Relaxed crystal structures

Zn7In8SnP8S8 (P1), relaxed in HSE06:
{"group": "P1", "cell": {"a": 9.015, "b": 9.008, "c": 10.714, "alpha": 66.05, "beta": 88.27, "gamma": 106.02}, "sites": [["Sn", "1a", 0.4064, 0.234, 0.107], ["Zn", "1a", 0.8729, 0.2504, 0.6246], ["Zn", "1a", 0.2438, 0.5045, 0.7372], ["Zn", "1a", 0.7674, 0.5083, 0.2552], ["Zn", "1a", 0.1209, 0.7373, 0.3819], ["Zn", "1a", 0.6309, 0.7632, 0.8744], ["Zn", "1a", -0.0133, 0.9979, 0.9946], ["Zn", "1a", 0.5065, 0.9886, 0.5137], ["In", "1a", 0.8206, 0.3789, 0.9356], ["In", "1a", 0.3224, 0.3698, 0.4323], ["In", "1a", 0.6906, 0.6223, 0.5651], ["In", "1a", 0.1965, 0.6238, 0.0572], ["In", "1a", 0.5651, 0.8666, 0.193], ["In", "1a", 0.0677, 0.8753, 0.6838], ["In", "1a", 0.4368, 0.1254, 0.8094], ["In", "1a", 0.9453, 0.1205, 0.3097], ["P", "1a", 0.0879, 0.5946, 0.8526], ["P", "1a", 0.589, 0.5871, 0.3602], ["P", "1a", 0.9585, 0.8382, 0.4822], ["P", "1a", 0.4594, 0.8469, 0.9839], ["P", "1a", 0.8291, 0.0917, 0.1078], ["P", "1a", 0.337, 0.0887, 0.6053], ["P", "1a", 0.7067, 0.3401, 0.7355], ["P", "1a", 0.217, 0.3376, 0.2254], ["S", "1a", 0.6754, 0.5124, 0.0454], ["S", "1a", 0.1331, 0.4637, 0.5439], ["S", "1a", 0.5123, 0.7144, 0.6848], ["S", "1a", 0.0216, 0.7265, 0.174], ["S", "1a", 0.3834, 0.9276, 0.3368], ["S", "1a", 0.8852, 0.9756, 0.793], ["S", "1a", 0.233, 0.2213, 0.8962], ["S", "1a", 0.7664, 0.2199, 0.4252]]}

Zn8In7BP8S8 (P1), relaxed in HSE06:
{"group": "P1", "cell": {"a": 8.837, "b": 8.834, "c": 10.463, "alpha": 65.19, "beta": 89.63, "gamma": 107.17}, "sites": [["Zn", "1a", 0.3752, 0.2499, 0.1249], ["Zn", "1a", 0.8628, 0.2539, 0.6428], ["Zn", "1a", 0.219, 0.4901, 0.763], ["Zn", "1a", 0.743, 0.4963, 0.2496], ["Zn", "1a", 0.111, 0.7528, 0.378], ["Zn", "1a", 0.6155, 0.7343, 0.8801], ["Zn", "1a", -0.0193, 1.0157, 1.0012], ["Zn", "1a", 0.4885, 0.9976, 0.5084], ["B", "1a", 0.7996, 0.3735, 0.943], ["In", "1a", 0.3055, 0.372, 0.4423], ["In", "1a", 0.6795, 0.6129, 0.5778], ["In", "1a", 0.1637, 0.6172, 0.0609], ["In", "1a", 0.5598, 0.8801, 0.1863], ["In", "1a", 0.0474, 0.8622, 0.6963], ["In", "1a", 0.4428, 0.122, 0.8243], ["In", "1a", 0.926, 0.1351, 0.3041], ["P", "1a", 0.022, 0.5514, 0.8734], ["P", "1a", 0.5812, 0.5904, 0.3604], ["P", "1a", 0.9442, 0.8479, 0.4794], ["P", "1a", 0.4447, 0.822, 0.9878], ["P", "1a", 0.8163, 0.1397, 0.0815], ["P", "1a", 0.3236, 0.0847, 0.62], ["P", "1a", 0.7159, 0.3446, 0.7735], ["P", "1a", 0.2061, 0.3412, 0.2315], ["S", "1a", 0.6567, 0.4515, 0.0359], ["S", "1a", 0.1241, 0.4727, 0.5524], ["S", "1a", 0.4881, 0.7107, 0.6828], ["S", "1a", -0.0023, 0.7308, 0.1743], ["S", "1a", 0.3765, 0.9691, 0.3059], ["S", "1a", 0.8711, 0.9682, 0.8058], ["S", "1a", 0.2507, 0.2174, 0.9302], ["S", "1a", 0.7515, 0.2224, 0.4368]]}

HgZn7In8P8S8 (P1), relaxed in HSE06:
{"group": "P1", "cell": {"a": 9.028, "b": 9.029, "c": 10.701, "alpha": 65.33, "beta": 89.49, "gamma": 107.01}, "sites": [["Hg", "1a", 0.3658, 0.2551, 0.1311], ["Zn", "1a", 0.8739, 0.2498, 0.6252], ["Zn", "1a", 0.2502, 0.5012, 0.7479], ["Zn", "1a", 0.7542, 0.5021, 0.2502], ["Zn", "1a", 0.1251, 0.7478, 0.3769], ["Zn", "1a", 0.6279, 0.7525, 0.8739], ["Zn", "1a", -0.0022, 1.002, 0.997], ["Zn", "1a", 0.4994, 0.9947, 0.5031], ["In", "1a", 0.8189, 0.375, 0.9344], ["In", "1a", 0.3168, 0.3744, 0.441], ["In", "1a", 0.6914, 0.6228, 0.561], ["In", "1a", 0.1889, 0.6314, 0.0579], ["In", "1a", 0.567, 0.8703, 0.1858], ["In", "1a", 0.0653, 0.8737, 0.6852], ["In", "1a", 0.4416, 0.1223, 0.8085], ["In", "1a", 0.933, 0.1195, 0.3135], ["P", "1a", 0.0873, 0.5919, 0.8541], ["P", "1a", 0.5864, 0.5882, 0.356], ["P", "1a", 0.9599, 0.84, 0.4802], ["P", "1a", 0.4608, 0.8404, 0.9799], ["P", "1a", 0.8342, 0.0908, 0.1049], ["P", "1a", 0.3348, 0.0886, 0.6041], ["P", "1a", 0.7098, 0.3401, 0.731], ["P", "1a", 0.1941, 0.3491, 0.2398], ["S", "1a", 0.6539, 0.4841, 0.0451], ["S", "1a", 0.135, 0.4701, 0.5505], ["S", "1a", 0.5138, 0.7182, 0.6759], ["S", "1a", 0.0131, 0.7261, 0.1737], ["S", "1a", 0.3886, 0.9534, 0.3093], ["S", "1a", 0.8872, 0.9722, 0.7966], ["S", "1a", 0.2561, 0.2192, 0.9116], ["S", "1a", 0.7589, 0.2193, 0.4258]]}

Zn8In8SbP7S8 (P1), relaxed in HSE06:
{"group": "P1", "cell": {"a": 9.055, "b": 9.056, "c": 10.734, "alpha": 65.41, "beta": 89.38, "gamma": 106.93}, "sites": [["Zn", "1a", 0.3752, 0.2499, 0.1249], ["Zn", "1a", 0.8772, 0.2534, 0.6242], ["Zn", "1a", 0.268, 0.4921, 0.7395], ["Zn", "1a", 0.7531, 0.5003, 0.2505], ["Zn", "1a", 0.1299, 0.7537, 0.3759], ["Zn", "1a", 0.6262, 0.7485, 0.875], ["Zn", "1a", 0.0031, 1.0023, 0.9987], ["Zn", "1a", 0.5026, 1.0004, 0.498], ["In", "1a", 0.7983, 0.361, 0.9387], ["In", "1a", 0.3232, 0.3739, 0.4342], ["In", "1a", 0.6978, 0.6257, 0.5584], ["In", "1a", 0.1994, 0.6268, 0.0746], ["In", "1a", 0.5711, 0.8727, 0.1877], ["In", "1a", 0.0645, 0.8937, 0.6739], ["In", "1a", 0.4419, 0.1169, 0.8098], ["In", "1a", 0.942, 0.1285, 0.3065], ["Sb", "1a", 0.0893, 0.5902, 0.853], ["P", "1a", 0.5894, 0.5911, 0.3552], ["P", "1a", 0.9624, 0.8469, 0.4743], ["P", "1a", 0.467, 0.841, 0.9829], ["P", "1a", 0.8362, 0.0894, 0.1049], ["P", "1a", 0.339, 0.0922, 0.6025], ["P", "1a", 0.7066, 0.3389, 0.7272], ["P", "1a", 0.2128, 0.3383, 0.2333], ["S", "1a", 0.6339, 0.4689, 0.0511], ["S", "1a", 0.1424, 0.4704, 0.544], ["S", "1a", 0.521, 0.7225, 0.6708], ["S", "1a", 0.0146, 0.7236, 0.1776], ["S", "1a", 0.3915, 0.9711, 0.2981], ["S", "1a", 0.887, 0.9767, 0.7976], ["S", "1a", 0.2675, 0.2155, 0.9233], ["S", "1a", 0.7647, 0.2221, 0.4227]]}

CdZn7In8P8S8 (P1), relaxed in HSE06:
{"group": "P1", "cell": {"a": 9.025, "b": 9.026, "c": 10.697, "alpha": 65.33, "beta": 89.49, "gamma": 107.01}, "sites": [["Cd", "1a", 0.3761, 0.2498, 0.1249], ["Zn", "1a", 0.8741, 0.2499, 0.6249], ["Zn", "1a", 0.2502, 0.5017, 0.7472], ["Zn", "1a", 0.7548, 0.5017, 0.251], ["Zn", "1a", 0.1242, 0.7469, 0.3772], ["Zn", "1a", 0.6278, 0.7531, 0.8738], ["Zn", "1a", -0.0027, 1.0007, 0.9976], ["Zn", "1a", 0.5004, 0.9952, 0.5032], ["In", "1a", 0.8202, 0.3747, 0.934], ["In", "1a", 0.3154, 0.3739, 0.4382], ["In", "1a", 0.6915, 0.6228, 0.5609], ["In", "1a", 0.1894, 0.6276, 0.0601], ["In", "1a", 0.5679, 0.8693, 0.1859], ["In", "1a", 0.0656, 0.8734, 0.6851], ["In", "1a", 0.4417, 0.1218, 0.8078], ["In", "1a", 0.9366, 0.122, 0.3125], ["P", "1a", 0.0881, 0.5921, 0.8543], ["P", "1a", 0.586, 0.5872, 0.3565], ["P", "1a", 0.9598, 0.8403, 0.48], ["P", "1a", 0.4603, 0.84, 0.9801], ["P", "1a", 0.8346, 0.0906, 0.1054], ["P", "1a", 0.3348, 0.089, 0.6034], ["P", "1a", 0.7098, 0.3399, 0.731], ["P", "1a", 0.2, 0.3457, 0.2361], ["S", "1a", 0.654, 0.4836, 0.0451], ["S", "1a", 0.1354, 0.4697, 0.55], ["S", "1a", 0.5139, 0.7183, 0.6758], ["S", "1a", 0.0135, 0.7251, 0.1738], ["S", "1a", 0.3888, 0.9534, 0.309], ["S", "1a", 0.8875, 0.972, 0.7967], ["S", "1a", 0.2564, 0.219, 0.9119], ["S", "1a", 0.7599, 0.2191, 0.4255]]}

MgZn7In8P8S8 (P1), relaxed in HSE06:
{"group": "P1", "cell": {"a": 9.011, "b": 9.01, "c": 10.679, "alpha": 65.35, "beta": 89.46, "gamma": 106.99}, "sites": [["Mg", "1a", 0.3822, 0.2462, 0.1206], ["Zn", "1a", 0.8746, 0.2499, 0.6247], ["Zn", "1a", 0.2502, 0.5012, 0.7476], ["Zn", "1a", 0.7533, 0.5008, 0.2507], ["Zn", "1a", 0.1242, 0.7475, 0.3764], ["Zn", "1a", 0.6269, 0.7522, 0.8739], ["Zn", "1a", -0.002, 0.9999, 0.9984], ["Zn", "1a", 0.5005, 0.9969, 0.5017], ["In", "1a", 0.8197, 0.3744, 0.934], ["In", "1a", 0.3145, 0.3735, 0.4356], ["In", "1a", 0.6913, 0.623, 0.5605], ["In", "1a", 0.1901, 0.624, 0.0615], ["In", "1a", 0.5676, 0.87, 0.1858], ["In", "1a", 0.0657, 0.8731, 0.685], ["In", "1a", 0.4411, 0.122, 0.808], ["In", "1a", 0.9401, 0.1239, 0.3112], ["P", "1a", 0.0875, 0.5916, 0.8546], ["P", "1a", 0.5852, 0.5875, 0.3562], ["P", "1a", 0.9597, 0.8403, 0.4798], ["P", "1a", 0.4598, 0.8399, 0.9801], ["P", "1a", 0.8348, 0.0903, 0.1055], ["P", "1a", 0.3346, 0.0897, 0.6033], ["P", "1a", 0.7097, 0.3399, 0.7306], ["P", "1a", 0.2068, 0.3418, 0.2317], ["S", "1a", 0.6473, 0.4779, 0.0464], ["S", "1a", 0.1363, 0.4699, 0.5493], ["S", "1a", 0.5134, 0.7193, 0.6748], ["S", "1a", 0.013, 0.7228, 0.1737], ["S", "1a", 0.3883, 0.9603, 0.3045], ["S", "1a", 0.8875, 0.9713, 0.7975], ["S", "1a", 0.259, 0.2195, 0.9167], ["S", "1a", 0.7612, 0.2195, 0.4248]]}

BeZn7In8P8S8 (P1), relaxed in HSE06:
{"group": "P1", "cell": {"a": 8.938, "b": 8.938, "c": 10.595, "alpha": 65.39, "beta": 89.39, "gamma": 106.92}, "sites": [["Be", "1a", 0.3777, 0.2481, 0.1234], ["Zn", "1a", 0.8769, 0.2499, 0.6249], ["Zn", "1a", 0.2505, 0.4978, 0.7536], ["Zn", "1a", 0.7447, 0.4972, 0.2492], ["Zn", "1a", 0.1261, 0.7535, 0.3719], ["Zn", "1a", 0.6215, 0.7455, 0.8765], ["Zn", "1a", 0.0041, 0.9982, 1.0036], ["Zn", "1a", 0.5009, 1.0067, 0.4958], ["In", "1a", 0.8096, 0.3711, 0.9379], ["In", "1a", 0.3155, 0.3722, 0.4314], ["In", "1a", 0.6897, 0.6239, 0.5602], ["In", "1a", 0.1925, 0.6163, 0.062], ["In", "1a", 0.563, 0.8784, 0.1853], ["In", "1a", 0.0658, 0.8729, 0.6866], ["In", "1a", 0.4394, 0.125, 0.8143], ["In", "1a", 0.9473, 0.1257, 0.3078], ["P", "1a", 0.0807, 0.5872, 0.8568], ["P", "1a", 0.5832, 0.5936, 0.3537], ["P", "1a", 0.96, 0.8401, 0.4806], ["P", "1a", 0.4589, 0.8399, 0.9807], ["P", "1a", 0.8353, 0.0896, 0.1052], ["P", "1a", 0.3348, 0.0916, 0.6075], ["P", "1a", 0.7098, 0.3402, 0.7294], ["P", "1a", 0.2231, 0.3325, 0.2225], ["S", "1a", 0.617, 0.4538, 0.0542], ["S", "1a", 0.1399, 0.4713, 0.5477], ["S", "1a", 0.5107, 0.723, 0.6721], ["S", "1a", 0.0117, 0.7149, 0.1744], ["S", "1a", 0.3862, 0.9919, 0.2864], ["S", "1a", 0.8873, 0.9686, 0.802], ["S", "1a", 0.2705, 0.2221, 0.9395], ["S", "1a", 0.7658, 0.2221, 0.422]]}

ScZn8In7P8S8 (P1), relaxed in HSE06:
{"group": "P1", "cell": {"a": 8.997, "b": 8.999, "c": 10.654, "alpha": 65.15, "beta": 89.79, "gamma": 107.26}, "sites": [["Zn", "1a", 0.3752, 0.2499, 0.1249], ["Zn", "1a", 0.8825, 0.2526, 0.6223], ["Zn", "1a", 0.2566, 0.5027, 0.7474], ["Zn", "1a", 0.7569, 0.5046, 0.2522], ["Zn", "1a", 0.1316, 0.7529, 0.372], ["Zn", "1a", 0.6294, 0.7585, 0.8708], ["Zn", "1a", 0.0063, 1.0025, 0.9969], ["Zn", "1a", 0.5062, 1.0031, 0.4978], ["Sc", "1a", 0.8083, 0.3836, 0.942], ["In", "1a", 0.3215, 0.3761, 0.433], ["In", "1a", 0.6982, 0.624, 0.5614], ["In", "1a", 0.1954, 0.6258, 0.0554], ["In", "1a", 0.5742, 0.878, 0.1828], ["In", "1a", 0.0729, 0.8741, 0.6838], ["In", "1a", 0.4499, 0.1296, 0.8074], ["In", "1a", 0.9441, 0.125, 0.3064], ["P", "1a", 0.0856, 0.5858, 0.8526], ["P", "1a", 0.5908, 0.594, 0.3553], ["P", "1a", 0.9668, 0.8435, 0.4768], ["P", "1a", 0.4642, 0.8442, 0.9782], ["P", "1a", 0.8426, 0.0993, 0.0959], ["P", "1a", 0.3418, 0.0931, 0.6033], ["P", "1a", 0.7224, 0.3424, 0.7323], ["P", "1a", 0.2132, 0.3428, 0.2283], ["S", "1a", 0.6356, 0.4777, 0.0521], ["S", "1a", 0.1444, 0.4736, 0.5458], ["S", "1a", 0.5192, 0.7232, 0.6717], ["S", "1a", 0.0191, 0.7233, 0.1707], ["S", "1a", 0.3942, 0.9734, 0.2964], ["S", "1a", 0.8943, 0.9724, 0.7957], ["S", "1a", 0.2694, 0.2234, 0.9212], ["S", "1a", 0.7687, 0.2231, 0.4215]]}
